Relaxed structures: amorphous SiO2/HfO2 with an oxide layer of 50% B and 50% Be

Each slab has the added oxide between SiO2 below and HfO2 above. Learned potentials melted, quenched and relaxed it. DFT then relaxed only its middle, for up to 12 steps.

A slab (B4Be4Hf24O106Si24), relaxed in r2SCAN:
162
Lattice="10.5 0 0 0 10.5 0 0 0 28" pbc="T T F"
O 4.016 4.548 5.299
O 1.372 5.433 5.418
O 9.2 5.596 5.371
O 5.059 8.904 5.38
O 6.581 5.103 5.505
O 3.246 7.139 5.479
O 7.426 7.683 5.544
O 7.062 10.428 5.617
O 5.934 2.507 5.663
O 8.515 2.015 5.766
O 2.529 9.743 5.757
O 0.161 3.307 5.939
Si 2.9 5.617 5.886
Si 5.436 4.038 5.97
Si 7.759 6.128 5.953
Si 6.535 8.962 6.046
O 0.315 0.647 6.069
Si 0.003 4.905 6.092
Si 3.629 8.592 6.05
Si 7.073 1.446 6.197
Si 9.963 1.967 6.469
Si 1.467 10.311 6.842
O 2.956 5.472 7.512
O 5.168 4.098 7.586
O 7.894 6.068 7.564
O 0.84 8.974 7.56
O 10.377 5.223 7.691
O 3.792 8.636 7.686
O 6.391 8.9 7.685
O 7.075 1.338 7.815
O 2.117 0.875 7.916
O 5.305 6.587 8.045
O 9.82 1.981 8.089
Si 4.356 5.309 8.31
O 4.625 1.343 8.394
Si 5.158 8.145 8.428
Si 9.157 5.873 8.544
O 9.589 7.392 9.011
Si 0.065 8.701 8.975
Si 3.189 1.115 9.112
Si 6.103 1.589 9.086
O 9.831 10.136 9.391
Si 9.833 1.269 9.521
O 8.65 4.761 9.649
O 6.45 3.067 9.778
O 4.085 5.193 9.865
O 1.237 8.349 10.02
O 5.085 8.297 9.996
O 3.171 2.399 10.12
O 2.998 10.341 10.093
O 6.266 0.477 10.273
O 8.618 1.998 10.286
Si 7.924 3.478 10.38
O 0.57 1.782 10.466
Si 2.122 9.3 10.96
Si 3.859 5.321 11.464
Si 4.71 8.103 11.552
Si 3.613 2.443 11.696
O 2.334 5.561 11.81
O 3.152 8.435 11.825
Si 5.921 0.308 11.864
Si 0.638 2.449 11.934
O 1.019 9.996 11.92
O 7.985 3.831 11.971
O 4.309 3.856 12.046
O 4.869 6.539 11.979
O 4.606 1.243 12.094
O 0.127 4.023 12.164
O 5.606 9.248 12.266
O 2.157 2.309 12.475
O 7.176 0.714 12.798
Be 1.39 4.906 12.758
O 9.923 2.002 12.987
Si 9.088 3.712 13.174
B 0.967 10.119 13.273
O 10.163 9.982 13.815
O 9.306 5.243 13.873
O 1.99 10.393 14.022
Hf 8.544 0.769 14.171
O 1.632 4.576 14.216
O 8.197 2.899 14.422
Be 9.525 8.757 14.518
O 10.365 7.388 14.68
O 8.035 9.199 14.75
B 9.468 6.259 14.777
Be 2.695 0.835 14.919
O 4.157 1.234 14.876
O 3.94 4.929 14.9
B 2.666 4.557 15.066
Be 5.301 5.249 15.4
O 8.686 6.36 15.92
B 4.863 1.378 15.96
O 6.277 1.391 16.032
O 9.406 1.319 16.138
O 5.66 6.675 16.126
O 1.903 1.333 16.172
O 6.218 4.263 16.227
O 2.253 4.071 16.368
Hf 7.699 2.897 16.545
O 2.555 6.807 16.459
Hf 7.593 8.125 16.546
O 2.573 9.294 16.472
O 9.484 3.944 16.584
Hf 0.892 8.075 16.61
O 9.553 8.985 16.642
O 5.88 9.221 16.556
Hf 0.646 2.776 16.809
Hf 4.19 8.034 16.894
O 4.341 1.227 17.294
O 0.467 6.595 17.843
Hf 6.071 0.211 17.944
Hf 9.464 0.156 17.906
Hf 2.434 0.26 17.871
Hf 2.538 5.357 17.945
Hf 9.281 5.474 17.909
Hf 5.906 5.409 17.954
O 7.754 1.415 18.086
O 7.611 6.683 18.091
O 0.609 1.406 18.28
O 4.268 6.712 18.342
O 0.835 9.36 18.326
O 7.715 9.375 18.322
O 0.804 4.101 18.419
O 7.63 4.108 18.367
O 4.214 4.202 18.395
O 4.191 9.471 18.453
O 2.462 5.295 20.045
O 5.963 5.297 20.044
O 9.462 5.295 20.043
O 2.46 0.048 20.057
O 5.963 0.047 20.054
O 9.46 0.047 20.059
O 2.462 2.767 20.244
O 5.959 2.768 20.245
O 9.46 2.768 20.245
O 2.462 8.021 20.249
O 5.96 8.02 20.248
O 9.461 8.02 20.249
Hf 0.711 3.882 20.526
Hf 4.211 3.881 20.528
Hf 7.71 3.882 20.526
Hf 0.711 9.135 20.541
Hf 4.212 9.133 20.539
Hf 7.711 9.134 20.54
Hf 2.461 1.298 21.639
Hf 5.96 1.296 21.638
Hf 9.459 1.3 21.64
Hf 2.461 6.543 21.631
Hf 5.96 6.543 21.631
Hf 9.46 6.542 21.631
O 0.712 0.002 22.016
O 4.215 -0.001 22.013
O 7.709 0.001 22.015
O 0.711 5.247 22.001
O 4.212 5.247 22.001
O 7.713 5.248 22.001
O 0.711 2.443 22.056
O 4.209 2.441 22.059
O 7.709 2.443 22.057
O 0.711 7.688 22.06
O 4.209 7.687 22.061
O 7.709 7.688 22.059

A slab (B4Be4Hf24O106Si24), relaxed in r2SCAN:
162
Lattice="10.5 0 0 0 10.5 0 0 0 28" pbc="T T F"
O 6.726 3.791 5.134
O 4.233 2.712 5.204
O 1.91 1.123 5.593
O 9.252 4.657 5.63
Si 5.255 3.833 5.819
O 4.84 5.424 5.798
O 0.233 6.815 5.947
O 0.331 9.541 5.969
Si 3.357 1.663 6.12
Si 7.985 3.82 6.162
O 4.16 0.255 6.348
O 8.543 8.26 6.422
O 8.288 2.269 6.48
Si 10.364 5.351 6.585
Si 10.164 8.204 6.582
Si 1.011 0.326 6.695
O 1.026 4.237 6.728
O 6.202 9.382 6.822
O 4.175 7.852 6.954
Si 4.406 6.244 7.163
Si 4.647 9.438 7.201
O 10.489 1.35 7.4
O 2.946 2.609 7.401
O 5.408 3.419 7.416
Si 7.622 9.087 7.475
O 7.623 4.59 7.552
O 3.037 5.492 7.554
Si 8.918 1.454 7.718
Si 2.288 4.052 7.729
O 8.337 10.475 7.812
O 1.908 10.267 7.919
O 9.9 5.67 8.117
O 10.433 8.205 8.196
Si 6.268 4.406 8.405
O 5.475 5.844 8.372
O 4.267 9.809 8.742
O 7.386 8.302 8.861
O 8.599 2.178 9.116
Si 10.288 6.881 9.123
O 5.91 1.09 9.234
B 4.635 0.579 9.307
O 1.904 3.97 9.309
Si 2.268 10.454 9.538
O 3.472 1.119 9.791
O 6.498 3.654 9.81
O 1.165 6.461 9.845
Si 7.093 2.071 9.886
O 0.849 0.399 10.209
O 9.19 7.1 10.268
Si 1.317 4.959 10.431
Si 7.823 7.95 10.37
O 2.731 9.22 10.531
O 10.35 4.445 10.947
O 6.73 7.064 11.12
O 8.071 9.263 11.271
O 7.162 1.853 11.444
Si 0.432 0.793 11.733
O 9.885 2.008 11.655
O 2.213 5.082 11.792
O 4.242 7.478 11.802
Si 3.765 9.024 11.772
O 5.027 10.051 11.96
Si 9.876 3.501 12.188
O 4.51 2.502 12.301
Si 5.64 6.787 12.272
O 1.716 1.278 12.529
Hf 6.237 3.353 12.493
O 5.56 5.221 12.479
O 10.114 10.15 12.553
Si 8.677 9.461 12.768
O 8.489 3.817 12.931
Si 1.331 5.167 13.141
O 0.202 6.311 13.069
O 2.906 9.45 13.103
Hf 3.545 1.148 13.247
O 0.574 3.734 13.347
Be 5.969 10.263 13.28
O 9.056 7.981 13.462
B 10.393 7.532 13.634
O 5.998 7.497 13.744
O 7.507 10.134 13.682
Be 2.274 8.487 14.063
O 0.823 8.21 14.292
O 5.03 0.274 14.394
O 6.47 2.95 14.371
O 2.23 5.259 14.507
O 3.308 7.398 14.613
Be 4.859 7.489 14.862
O 3.185 2.084 14.985
Hf 8.228 3.4 15.061
O 8.324 5.606 15.147
B 2.531 6.433 15.243
Hf 7.532 7.363 15.431
Be 7.945 0.163 15.644
O 8.761 1.567 15.695
Hf 1.735 3.261 15.791
O 8.678 9.159 15.87
O 10.269 3.925 15.98
O 5.604 7.332 16.154
Hf 4.838 1.12 16.299
O 2.171 6.518 16.508
O 6.615 0.092 16.577
O 1.099 1.797 16.889
O 5.328 2.875 16.887
O 10.062 7.257 16.921
O 7.949 3.79 17.093
O 2.609 4.295 17.168
Hf 9.299 5.464 17.175
Si 9.677 8.807 17.168
O 0.608 9.55 17.324
O 3.412 0.316 17.373
B 2.894 5.623 17.358
O 7.603 6.644 17.381
Hf 9.727 2.482 17.737
O 3.834 6.188 18.08
Hf 1.691 0.295 18.299
Hf 5.741 6.729 18.255
O 8.736 9.162 18.42
O 8.099 1.589 18.508
Hf 6.506 3.037 18.464
O 10.062 4.354 18.599
Hf 7.028 10.252 18.616
O 5.742 8.588 18.935
O 5.6 1.268 18.979
O 5.886 4.864 19
O 0.218 1.386 19.071
O 1.559 3.162 20.645
O 6.809 3.165 20.645
O 1.557 6.653 20.647
O 6.808 6.655 20.647
O 1.555 10.154 20.643
O 6.805 10.158 20.641
O 4.282 3.155 20.845
O 9.53 3.157 20.839
O 4.279 6.653 20.846
O 9.529 6.656 20.843
O 4.277 10.151 20.839
O 9.528 10.157 20.833
Hf 0.143 1.407 21.125
Hf 5.391 1.403 21.127
Hf 0.146 4.906 21.129
Hf 5.396 4.905 21.133
Hf 0.142 8.405 21.126
Hf 5.391 8.403 21.129
Hf 2.807 3.152 22.232
Hf 8.057 3.155 22.229
Hf 2.805 6.65 22.234
Hf 8.057 6.655 22.232
Hf 2.804 10.149 22.23
Hf 8.056 10.155 22.225
O 1.509 1.407 22.599
O 6.76 1.409 22.598
O 1.512 4.905 22.607
O 6.763 4.908 22.608
O 1.508 8.402 22.602
O 6.761 8.41 22.6
O 3.949 1.397 22.652
O 9.201 1.403 22.65
O 3.955 4.901 22.659
O 9.205 4.904 22.653
O 3.95 8.403 22.657
O 9.201 8.409 22.651

A slab (B4Be4Hf24O106Si24), relaxed in r2SCAN:
162
Lattice="10.5 0 0 0 10.5 0 0 0 29" pbc="T T F"
O 2.177 1.953 5.397
O 4.917 3.121 5.659
O 10.025 1.533 5.815
O 7.594 2.522 5.911
O 1.139 9.95 5.917
O 7.888 10.375 6.044
Si 1.027 1.058 6.175
Si 3.613 2.255 6.17
O 4.228 0.771 6.344
O 7.317 7.693 6.441
Si 8.544 1.323 6.46
Si 6.32 3.353 6.496
O 6.665 4.953 6.503
O 0.892 7.412 6.655
O 9.104 5.886 6.776
O 3.289 8.769 6.795
O 0.946 4.78 6.998
Si 1.653 8.799 6.964
Si 7.343 9.203 7.044
Si 7.544 6.204 7.083
Si 0.102 6.146 7.305
Si 4.272 9.977 7.313
O 5.803 9.532 7.436
O 3.107 3.1 7.47
O 1.308 1.248 7.78
O 6.145 2.661 7.974
Si 2.081 4.221 8.005
O 8.712 1.345 8.104
O 8.376 9.32 8.324
O 3.034 5.487 8.361
O 1.35 9.315 8.505
O 3.615 0.023 8.698
O 7.179 6.339 8.662
Si 2.012 0.276 8.892
O 10.498 6.438 8.885
Si 8.544 0.18 9.228
O 1.386 3.677 9.341
Si 5.555 2.939 9.526
O 4.597 4.282 9.741
Si 3.767 5.735 9.732
O 4.888 6.88 9.841
O 9.865 0.192 10.137
Si 6.499 6.718 10.076
O 4.866 1.639 10.2
O 7.367 0.204 10.295
O 1.755 0.802 10.376
Si 0.744 6.52 10.395
O 2.429 6.433 10.503
O 7.229 8.055 10.517
O 6.764 3.29 10.569
Si 1.062 3.807 10.914
Si 0.329 1.028 11.115
O 0.24 5.175 11.153
O 0.071 2.603 11.294
O 6.654 5.707 11.327
Si 7.106 9.441 11.32
O 0.491 7.758 11.482
O 5.511 9.652 11.537
Si 4.971 0.726 11.578
O 2.493 3.807 11.662
Si 6.303 4.204 11.829
O 3.541 0.64 12.278
O 4.752 4.123 12.358
Be 1.898 7.694 12.436
O 8.306 9.314 12.44
O 6.082 1.385 12.545
O 0.203 0.438 12.605
B 3.474 3.689 12.595
Hf 10.198 9.125 13.065
O 7.199 3.954 13.161
O 1.894 9.087 13.152
O 2.142 6.467 13.299
Be 2.731 10.403 13.279
O 3.136 3.166 13.816
Be 5.922 0.881 13.934
Si 7.365 4.891 14.444
O 6.424 6.189 14.468
O 8.931 5.303 14.558
O 5.771 10.049 14.643
O 3.168 0.667 14.818
O 5.403 2.087 14.877
Si 3.76 2.214 14.942
O 0.087 7.878 14.891
Hf 1.953 6.773 15.149
O 3.654 8.014 15.174
O 9.619 9.932 15.161
O 9.749 2.95 15.573
Be 6.596 2.54 15.725
Si 9.774 4.535 15.69
O 7.04 4.025 15.836
O 0.767 5.152 15.838
Hf 5.083 6.688 15.794
B 9.887 8.685 15.78
Hf 4.388 9.774 15.884
O 3.499 5.495 15.972
Hf 9.542 1.13 16.36
O 7.441 1.482 16.414
O 3.55 2.813 16.41
O 0.9 1.043 16.938
O 5.494 8.316 16.931
O 9.485 8.34 17.018
O 2.399 9.659 17.096
O 9.213 5.103 17.189
O 1.778 7.059 17.34
O 5.579 5.611 17.444
B 1.966 0.442 17.464
Hf 3.941 4.255 17.638
O 5.065 0.494 17.697
Hf 7.316 4.655 18.049
Hf 0.642 5.517 17.964
O 8.969 0.339 18.128
O 2.05 4.163 18.345
O 2.812 1.047 18.375
Hf 7.096 1.113 18.397
O 5.744 3.213 18.397
B 3.962 0.279 18.525
O 8.479 2.951 18.516
Hf 2.118 8.403 18.848
Hf 5.669 8.181 18.933
Hf 9.257 8.912 18.953
O 7.255 6.781 19.092
O 7.104 9.606 19.113
O 0.194 7.035 19.234
O 3.823 7.074 19.216
O 0.546 9.573 19.24
O 3.956 9.621 19.258
O 3.886 4.535 19.939
O 0.193 4.587 19.906
O 7.3 4.467 20.12
O 7.134 1.851 20.335
O 3.792 2.148 20.434
O 0.335 2.154 20.411
Hf 2.05 3.425 20.517
Hf 9.12 3.362 20.492
Hf 5.489 3.439 20.607
O 2.027 7.88 20.949
O 5.529 7.879 20.944
O 9.041 7.876 20.948
Hf 0.299 6.342 21.148
Hf 3.799 6.345 21.146
Hf 7.303 6.343 21.146
O 2.048 5.357 21.645
O 5.549 5.359 21.643
O 9.032 10.446 21.629
O 2.032 10.45 21.626
O 5.537 10.452 21.614
O 9.047 5.353 21.653
Hf 0.278 1.049 22.173
Hf 3.779 1.051 22.163
Hf 7.28 1.05 22.174
O 2.037 2.387 22.328
O 5.536 2.386 22.33
O 9.038 2.383 22.346
Hf 5.535 8.787 22.749
Hf 2.034 8.782 22.755
Hf 9.038 8.779 22.756
O 0.289 7.528 22.893
O 3.788 7.532 22.887
O 7.288 7.534 22.884
O 0.284 9.969 23.474
O 3.79 9.973 23.466
O 7.278 9.972 23.475

A slab (B4Be4Hf24O106Si24), relaxed in r2SCAN:
162
Lattice="10.5 0 0 0 10.5 0 0 0 28" pbc="T T F"
O 7.251 0.693 5.248
O 4.544 0.043 5.331
O 0.292 7.362 5.278
O 1.915 9.595 5.403
O 9.718 9.804 5.363
O 3.735 7.748 5.473
O 5.562 2.706 5.721
O 0.119 4.393 5.696
Si 0.486 8.895 5.848
Si 5.759 1.071 5.885
Si 3.477 9.357 5.853
Si 8.717 0.44 5.979
O 9.642 1.796 5.978
O 4.323 5.068 5.978
Si 0.344 5.976 6.175
Si 3.5 6.407 6.435
Si 5.507 4.121 6.593
Si 10.071 3.192 6.69
O 6.832 5.11 6.725
O 1.92 6.02 6.652
O 9.479 6.137 7.104
O 5.866 0.78 7.481
O 8.721 3.647 7.455
O 0.529 8.757 7.482
O 3.595 9.379 7.482
O 8.28 10.356 7.451
Si 8.234 5.179 7.592
O 0.654 3.058 7.906
O 4.152 6.838 7.862
O 6.113 8.684 7.867
O 5.189 3.599 8.101
Si 6.819 10.139 8.134
Si 4.563 8.34 8.286
O 0.574 0.648 8.478
Si 0.458 9.596 8.854
O 7.814 5.668 9.059
Si 0.537 2.063 9.2
Si 5.686 3.32 9.566
O 9.621 9.217 9.72
O 6.916 10.291 9.742
O 4.296 8.697 9.803
O 1.613 9.295 9.927
O 7.052 2.834 9.997
O 9.703 2.054 10.15
O 1.775 2.298 10.233
O 4.482 3.648 10.563
Si 8.364 5.645 10.581
O 9.418 4.475 10.825
O 9.335 6.875 10.885
Si 9.544 8.433 11.13
Si 7.009 9.976 11.319
O 6.989 5.606 11.448
Si 4.378 8.489 11.375
Be 1.661 9.43 11.428
Si 9.448 3.008 11.457
O 4.627 6.905 11.53
O 8.128 8.891 11.759
Si 1.697 2.12 11.857
O 5.606 9.398 11.881
O 7.393 0.741 12.191
Si 4.412 3.409 12.183
O 0.339 8.611 12.162
O 3.082 9.011 12.209
O 1.875 0.549 12.255
Si 5.703 6.023 12.321
O 0.292 2.744 12.367
O 2.916 2.959 12.543
O 8.229 3.031 12.518
O 5.47 2.287 12.594
O 4.887 4.764 12.916
Si 7.032 2.067 13.003
Be 3.014 10.355 13.076
O 6.182 6.96 13.539
Be 0.654 7.943 13.617
O 1.584 6.817 14.145
O 8.259 6.071 14.347
B 7.302 6.964 14.285
O 8.183 10.096 14.343
O 3.645 0.264 14.386
O 7.021 2.169 14.621
B 7.061 9.437 14.704
O 5.859 9.99 14.674
O 10.445 8.662 14.81
B 4.741 0.134 15.135
Si 9.595 10.008 15.13
O 10.341 0.908 15.226
O 7.251 8.102 15.185
B 1.39 6.194 15.307
Be 9.066 5.554 15.548
O 0.124 5.916 15.82
O 8.601 4.175 16.264
O 2.353 5.963 16.333
O 4.808 0.701 16.435
Hf 7.182 2.764 16.479
O 1.769 3.348 16.625
O 9.088 9.461 16.63
O 5.188 3.3 16.795
Hf 0.184 2.045 16.902
O 5.215 6.153 16.906
O 8.577 6.595 16.942
O 5.099 8.674 16.858
O 1.847 0.844 16.981
O 1.714 8.447 16.952
O 8.63 1.549 17.094
Hf 3.442 2.249 17.141
Hf 10.308 7.786 17.055
Hf 3.508 7.499 17.245
Hf 6.739 7.49 17.21
Hf 1.671 4.843 18.134
O 10.399 3.744 18.275
Hf 5.247 4.738 18.343
Hf 8.766 4.975 18.294
Hf 5.204 10.18 18.322
O 7.1 3.813 18.365
O 7.058 9.041 18.405
Hf 1.666 9.966 18.422
Hf 8.612 10.46 18.383
O 3.391 3.758 18.537
O 0.087 6.299 18.634
O 0.004 1.018 18.732
O 3.471 9.012 18.689
O 10.352 8.996 18.669
O 6.803 0.996 18.775
O 3.646 1.093 18.792
O 3.36 6.262 18.784
O 6.909 6.271 18.842
O 1.709 5.128 20.447
O 5.208 5.126 20.445
O 8.706 5.129 20.448
O 1.71 10.379 20.444
O 5.207 10.375 20.445
O 8.706 10.378 20.442
O 1.709 2.405 20.64
O 5.208 2.402 20.64
O 8.707 2.404 20.639
O 1.707 7.653 20.638
O 5.208 7.651 20.639
O 8.707 7.653 20.639
Hf 3.457 1.288 20.931
Hf 6.957 1.288 20.93
Hf 10.457 1.291 20.926
Hf 3.456 6.537 20.928
Hf 6.956 6.537 20.93
Hf 10.456 6.539 20.931
Hf 1.709 3.874 22.03
Hf 5.208 3.873 22.028
Hf 8.708 3.873 22.03
Hf 1.709 9.124 22.026
Hf 5.208 9.121 22.029
Hf 8.708 9.124 22.026
O 3.458 5.165 22.401
O 6.955 5.164 22.402
O 10.457 5.167 22.403
O 3.457 10.414 22.402
O 6.958 10.415 22.401
O 10.457 10.417 22.396
O 3.458 2.724 22.457
O 6.958 2.724 22.456
O 10.458 2.725 22.454
O 3.457 7.973 22.453
O 6.958 7.973 22.455
O 10.458 7.976 22.454

A slab (B4Be4Hf24O106Si24), relaxed in r2SCAN:
162
Lattice="10.5 0 0 0 10.5 0 0 0 28" pbc="T T F"
O 6.674 5.241 5.167
O 9.338 4.465 5.307
O 5.724 2.921 5.411
O 8.583 6.984 5.396
O 5.652 0.36 5.54
O 3.814 4.537 5.622
O 0.122 8.522 5.638
O 7.84 9.416 5.635
O 0.932 2.723 5.683
Si 8.158 5.497 5.796
O 5.369 8.294 5.787
O 1.144 0.239 5.881
Si 5.435 4.437 5.865
O 3.397 1.702 5.974
O 3.029 6.829 6.003
Si 9.041 8.372 6.053
Si 5.002 1.686 6.157
Si 6.322 9.556 6.201
Si 0.051 3.935 6.261
Si 1.845 1.586 6.384
O 1.177 5.092 6.483
O 2.973 9.179 6.528
Si 1.333 9.261 6.485
Si 2.759 5.348 6.585
Si 4.019 7.942 6.619
O 5.596 4.886 7.428
O 8.157 5.403 7.424
O 5.412 1.902 7.702
O 9.838 3.473 7.656
O 8.956 8.503 7.674
O 6.14 9.698 7.819
O 1.737 1.59 8.003
O 0.969 8.95 8.042
O 4.577 7.365 8.055
O 3.217 5.222 8.167
Si 8.679 4.283 8.474
Si 4.744 5.787 8.481
O 9.903 0.354 8.736
Si 9.995 9.21 8.687
O 7.448 3.324 8.932
Si 6.28 2.233 9.044
Si 0.749 1.183 9.211
Si 5.89 9.96 9.403
O 6.767 0.813 9.653
O 9.28 4.99 9.774
O 5.374 5.702 9.927
O 4.341 10.226 9.942
O 1.69 0.149 10.018
O 9.724 8.522 10.12
O 0.39 2.413 10.211
O 5.405 2.904 10.193
O 6.501 8.754 10.274
Si 3.093 0.352 10.798
O 3.328 1.943 11.075
Si 8.988 5.049 11.361
Si 5.825 5.537 11.478
Si 4.635 2.796 11.589
O 7.387 5.059 11.618
Si 9.579 8.068 11.663
Si 0.313 2.604 11.825
O 9.752 6.435 11.822
Si 6.507 8.492 11.889
O 9.602 3.698 12.071
O 4.805 4.381 12.087
O 5.806 7.029 12.118
O 2.627 10.174 12.217
O 8.11 8.375 12.326
O 0.245 1.094 12.468
O 1.615 3.266 12.528
O 0.193 8.92 12.479
O 5.842 9.706 12.664
O 5.127 1.926 12.873
Si 1.108 10.233 12.859
Be 5.578 0.493 13.38
B 1.915 3.78 13.748
O 4.025 6.415 14.249
O 3.12 3.586 14.376
O 1.073 4.646 14.403
Be 0.181 5.951 14.376
O 6.807 3.49 14.466
O 1.359 10.156 14.451
O 9.203 6.177 14.619
O 1.217 7.025 14.678
O 5.599 0.79 14.934
Hf 5.021 2.881 14.956
Be 5.234 6.116 15.109
O 6.73 6.448 15.096
Hf 2.756 5.665 15.447
Hf 8.125 7.882 15.399
O 7.143 9.569 15.384
Hf 7.924 4.752 15.464
Hf 1.342 8.67 15.73
B 6.265 10.489 15.882
O 4.66 5.022 16.113
O 9.961 8.407 16.269
O 2.855 7.536 16.526
O 4.703 2.508 16.86
O 6.759 4.327 17.007
O 9.231 4.45 16.961
O 6.028 0.146 17.207
O 2.477 4.337 17.307
O 7.933 7.449 17.287
O 2.442 1.143 17.535
O 1.447 9.456 17.745
B 1.367 0.375 17.814
O 5.138 7.889 17.903
Be 2.415 2.644 17.992
O 0.105 0.901 18.067
Hf 4.961 4.32 18.124
Hf 9.798 7.89 18.336
Hf 3.248 8.03 18.422
Hf 4.989 1.225 18.509
Hf 8.019 4.298 18.541
O 1.079 6.783 18.483
B 10.414 2.132 18.665
O 1.007 2.971 18.749
O 6.273 2.816 18.895
Hf 6.731 7.608 18.923
Hf 1.622 4.972 18.978
O 6.37 5.701 18.974
O 9.178 2.624 19.071
O 3.639 2.834 19.09
O 3.501 5.989 19.118
O 8.636 9.203 19.135
O 3.857 9.825 19.144
O 8.918 6.205 19.178
O 5.129 0.923 20.762
O 10.38 0.931 20.767
O 5.123 4.426 20.757
O 10.374 4.44 20.764
O 5.13 7.921 20.765
O 10.382 7.945 20.774
O 2.599 0.929 20.959
O 7.849 0.93 20.963
O 2.594 4.429 20.95
O 7.846 4.435 20.957
O 2.6 7.932 20.962
O 7.852 7.934 20.969
Hf 3.71 2.68 21.239
Hf 8.959 2.684 21.244
Hf 3.714 6.178 21.241
Hf 3.715 9.68 21.246
Hf 8.964 6.184 21.253
Hf 8.968 9.684 21.258
Hf 1.126 4.433 22.347
Hf 6.372 4.428 22.345
Hf 1.126 0.933 22.352
Hf 6.375 0.927 22.35
Hf 1.131 7.934 22.357
Hf 6.377 7.927 22.354
O 5.074 2.679 22.716
O 10.325 2.691 22.718
O 5.079 6.172 22.719
O 10.333 6.188 22.727
O 5.08 9.676 22.723
O 10.331 9.692 22.738
O 2.269 2.683 22.769
O 7.516 2.68 22.769
O 2.276 6.178 22.768
O 7.521 6.177 22.778
O 2.275 9.684 22.774
O 7.521 9.681 22.78

A slab (B4Be4Hf24O106Si24), relaxed in r2SCAN:
162
Lattice="10.5 0 0 0 10.5 0 0 0 28" pbc="T T F"
O 9.456 5.36 5.193
O 6.75 5.894 5.214
O 4.896 7.964 5.189
O 4.37 0.25 5.489
O 0.571 7.324 5.489
O 1.628 4.806 5.575
O 4.18 5.397 5.647
O 2.514 9.02 5.59
Si 5.356 6.507 5.808
O 3.513 2.834 5.934
Si 0.357 5.767 5.928
Si 4.083 9.208 5.913
O 0.042 10.028 5.943
O 6.089 2.103 5.956
Si 8.049 5.33 6.019
Si 1.043 8.726 6.149
Si 3.06 4.377 6.248
Si 4.574 1.642 6.307
O 7.927 3.803 6.528
O 8.487 1.21 6.725
Si 7.349 2.369 6.936
Si 9.803 0.37 7.147
O 8.207 6.273 7.34
O 5.62 6.753 7.39
O 0.142 5.611 7.549
O 4.476 9.098 7.494
O 1.114 8.47 7.742
O 4.504 1.344 7.912
O 0.369 1.413 7.852
O 2.906 4.525 7.871
Si 4.758 7.742 8.328
O 9.441 9.755 8.276
O 6.78 2.412 8.472
Si 9.351 6.058 8.454
O 3.315 7.041 8.494
Si 0.017 8.71 8.899
Si 5.54 1.615 9.122
Si 2.961 5.554 9.174
Si 0.485 2.025 9.326
O 9.689 7.386 9.298
O 8.9 4.886 9.477
O 0.718 3.625 9.615
O 5.945 0.172 9.708
O 5.371 8.136 9.763
O 9.438 2.114 9.931
O 1.659 1.273 10.109
O 3.957 4.788 10.216
O 1.789 6.072 10.215
O 0.791 9.311 10.172
O 4.971 2.463 10.346
Si 9.684 3.716 10.262
O 3.442 9.889 10.328
Si 5.032 9.576 10.446
Si 1.94 10.317 10.718
Si 4.775 3.794 11.23
O 6.037 4.64 11.699
O 9.495 3.909 11.835
Si 1.794 6.43 11.807
O 5.447 9.574 11.985
O 2.124 7.996 12.181
O 1.703 10.466 12.33
O 0.287 6.268 12.355
O 2.873 5.601 12.65
O 4.266 3.075 12.681
Be 6.844 4.978 12.873
O 7.62 6.391 13.021
Hf 9.443 5.218 13.236
Si 1.571 9.111 13.198
Be 4.088 6.114 13.333
Si 5.367 8.925 13.434
O 4.734 7.466 13.479
O 0.036 8.807 13.691
O 7.692 4.172 13.908
O 6.936 8.837 13.96
Si 4.499 3.335 14.255
O 4.79 4.982 14.315
Si 7.457 7.37 14.306
O 4.64 9.993 14.422
O 2.403 9.243 14.571
O 0.035 4.561 14.742
O 9.031 7.342 14.876
B 10.112 8.311 14.867
Be 7.341 3.32 15.048
O 5.85 2.712 15.106
B 3.436 10 15.052
O 3.22 2.928 15.159
Be 5.369 5.66 15.53
O 6.439 6.772 15.462
B 0.491 4.562 15.966
O 0.113 8.525 16.091
O 3.245 0.247 16.18
O 8.111 2.999 16.394
O 0.826 3.383 16.663
Hf 2.673 2.031 16.821
O 0.587 5.679 16.806
O 5.698 10.384 16.917
Hf 6.384 1.747 17.046
O 5 5.382 16.985
O 8.21 0.637 17.129
O 0.872 0.867 17.093
O 8.072 5.874 17.249
O 7.895 8.339 17.175
Hf 9.71 1.935 17.364
Hf 9.629 7.276 17.355
O 4.52 2.399 17.572
Hf 6.278 7.14 17.589
O 4.224 7.892 17.877
B 3.003 7.401 18.315
O 1.942 8.233 18.256
O 6.52 3.327 18.544
O 2.654 3.559 18.527
Hf 4.72 9.939 18.53
Hf 4.643 4.239 18.576
Hf 0.995 4.66 18.595
Hf 7.976 9.793 18.617
Hf 1.011 9.972 18.593
O 9.792 3.458 18.716
Hf 8.058 4.563 18.673
O 9.814 8.767 18.732
O 2.863 6.135 18.921
O 2.855 0.446 18.982
O 6.288 8.641 19.022
O 6.34 0.742 19.117
O 9.812 0.785 19.105
O 6.319 5.839 19.148
O 9.907 6.031 19.101
O 1.083 4.8 20.729
O 4.59 4.801 20.731
O 8.083 4.798 20.732
O 1.083 10.05 20.728
O 8.084 10.048 20.733
O 4.593 10.05 20.73
O 1.082 2.074 20.921
O 4.585 2.075 20.923
O 8.082 2.073 20.929
O 1.085 7.325 20.921
O 4.587 7.325 20.924
O 8.085 7.324 20.926
Hf 2.834 0.961 21.212
Hf 6.333 0.958 21.218
Hf 9.832 0.958 21.215
Hf 2.835 6.211 21.212
Hf 6.336 6.208 21.216
Hf 9.834 6.209 21.214
Hf 1.084 3.545 22.31
Hf 4.585 3.545 22.313
Hf 8.083 3.544 22.316
Hf 1.086 8.795 22.311
Hf 4.588 8.795 22.313
Hf 8.086 8.794 22.315
O 2.832 2.397 22.736
O 6.331 2.394 22.743
O 9.835 2.396 22.74
O 2.833 4.837 22.682
O 6.334 4.835 22.689
O 9.832 4.837 22.687
O 2.835 7.647 22.738
O 6.336 7.644 22.742
O 9.837 7.646 22.738
O 2.836 10.087 22.681
O 6.335 10.085 22.691
O 9.835 10.087 22.688
